Relaxed structures: Pmmn CuTe(001) on P4/mmm MnPt(001)

5 cells of CuTe(001) on 4 of MnPt(001), with [010] along [110]; the film is strained by +0.3% and +0.1% in the plane and −0.7% along its normal. The learned potential PET-MAD placed the film on the substrate, for up to three pairs of terminations. DFT then relaxed up to 6 Å on each side of the interface, with the rest of the substrate held and the rest of the film rigid, and the same atoms of each slab alone.

The interface (20 Cu, 32 Mn, 32 Pt and 20 Te atoms), relaxed in r2SCAN+rVV10:
104
Lattice="3.9959 0 0 0 15.9837 0 0 0 40.32" pbc="T T F"
Pt 1.998 0 7.287
Pt 0 1.998 7.287
Pt 1.998 3.996 7.287
Pt 0 5.994 7.287
Pt 1.998 7.992 7.287
Pt 0 9.99 7.287
Pt 1.998 11.988 7.287
Pt 0 13.986 7.287
Mn 0 0 9.111
Mn 1.998 1.998 9.111
Mn 0 3.996 9.111
Mn 1.998 5.994 9.111
Mn 0 7.992 9.111
Mn 1.998 9.99 9.111
Mn 0 11.988 9.111
Mn 1.998 13.986 9.111
Pt 1.998 0 10.936
Pt 0 1.998 10.936
Pt 1.998 3.996 10.936
Pt 0 5.994 10.936
Pt 1.998 7.992 10.936
Pt 0 9.99 10.936
Pt 1.998 11.988 10.936
Pt 0 13.986 10.936
Mn 0 0 12.76
Mn 1.998 1.998 12.76
Mn 0 3.996 12.76
Mn 1.998 5.994 12.76
Mn 0 7.992 12.76
Mn 1.998 9.99 12.76
Mn 0 11.988 12.76
Mn 1.998 13.986 12.76
Pt 1.998 0 14.584
Pt 0 1.998 14.584
Pt 1.998 3.996 14.584
Pt 0 5.994 14.584
Pt 1.998 7.992 14.584
Pt 0 9.99 14.584
Pt 1.998 11.988 14.584
Pt 0 13.986 14.584
Mn 0.001 0 16.411
Mn 1.998 2 16.414
Mn 0 3.998 16.417
Mn 1.998 5.965 16.402
Mn 0 7.969 16.371
Mn 1.999 9.988 16.355
Mn 0 12.01 16.369
Mn 1.998 14.015 16.397
Pt 0.001 1.995 18.238
Pt 1.998 7.982 18.17
Pt 0.001 9.989 18.152
Pt 1.998 11.997 18.162
Pt 1.998 4.003 18.312
Pt 0 5.998 18.277
Pt 0 13.987 18.265
Pt 1.998 15.978 18.305
Mn 1.999 9.99 19.88
Mn 1.999 1.992 20.046
Mn 0.001 8.06 19.984
Mn 0.001 11.93 19.966
Mn 0.001 4.008 20.076
Mn 1.998 6.028 20.108
Mn 1.998 13.964 20.092
Mn 0.001 15.967 20.083
Te 2 8.266 21.845
Te 2 11.749 21.807
Te 0.002 1.987 22.045
Te 0.008 5.382 22.502
Te 0.007 14.594 22.511
Cu 2.005 2.114 23.938
Cu 2.006 5.023 24.091
Cu 2.005 14.856 24.107
Cu 2.007 8.786 24.302
Cu 2.008 11.344 24.285
Cu 0.007 0.552 24.42
Cu 0.008 3.54 24.554
Cu 0.006 6.972 24.568
Cu 0.01 12.866 24.588
Cu 0.009 10.216 25.039
Te 2.006 0.491 26.096
Te 2.004 6.868 26.13
Te 2.006 3.582 26.217
Te 2.008 13.227 26.168
Te 2.008 9.955 26.602
Te 0.009 2.038 29.402
Te 0.009 5.235 29.402
Te 0.009 8.432 29.402
Te 0.009 11.629 29.402
Te 0.009 14.825 29.402
Cu 2.01 2.047 31.05
Cu 2.01 5.244 31.05
Cu 2.01 8.441 31.05
Cu 2.01 11.637 31.05
Cu 2.01 14.834 31.05
Cu 0.007 0.441 31.571
Cu 0.007 3.638 31.571
Cu 0.007 6.834 31.571
Cu 0.007 10.031 31.571
Cu 0.007 13.228 31.571
Te 2.001 0.438 33.227
Te 2.001 3.635 33.227
Te 2.001 6.832 33.227
Te 2.001 10.028 33.227
Te 2.001 13.225 33.227

The strained slab of Pmmn CuTe(001) alone (20 Cu and 20 Te atoms), relaxed in r2SCAN+rVV10:
40
Lattice="3.9959 0 0 0 15.9837 0 0 0 24" pbc="T T F"
Te 0.014 2.043 6.628
Te 0.013 5.236 6.628
Te 0.013 8.433 6.627
Te 0.013 11.632 6.627
Te 0.015 14.829 6.632
Cu 2.012 2.038 8.278
Cu 2.011 5.237 8.277
Cu 2.011 8.435 8.276
Cu 2.01 11.625 8.277
Cu 2.013 14.837 8.281
Cu 0.014 0.451 8.804
Cu 0.013 3.638 8.801
Cu 0.013 6.837 8.799
Cu 0.013 10.032 8.799
Cu 0.013 13.226 8.799
Te 2.012 0.443 10.446
Te 2.011 3.64 10.442
Te 2.011 6.835 10.441
Te 2.011 10.03 10.441
Te 2.011 13.23 10.439
Te 0.014 2.042 13.545
Te 0.014 5.239 13.545
Te 0.014 8.436 13.545
Te 0.014 11.633 13.545
Te 0.014 14.829 13.545
Cu 2.016 2.051 15.193
Cu 2.016 5.248 15.193
Cu 2.016 8.445 15.193
Cu 2.016 11.641 15.193
Cu 2.016 14.838 15.193
Cu 0.012 0.445 15.714
Cu 0.012 3.642 15.714
Cu 0.012 6.838 15.714
Cu 0.012 10.035 15.714
Cu 0.012 13.232 15.714
Te 2.007 0.442 17.37
Te 2.007 3.639 17.37
Te 2.007 6.836 17.37
Te 2.007 10.032 17.37
Te 2.007 13.229 17.37
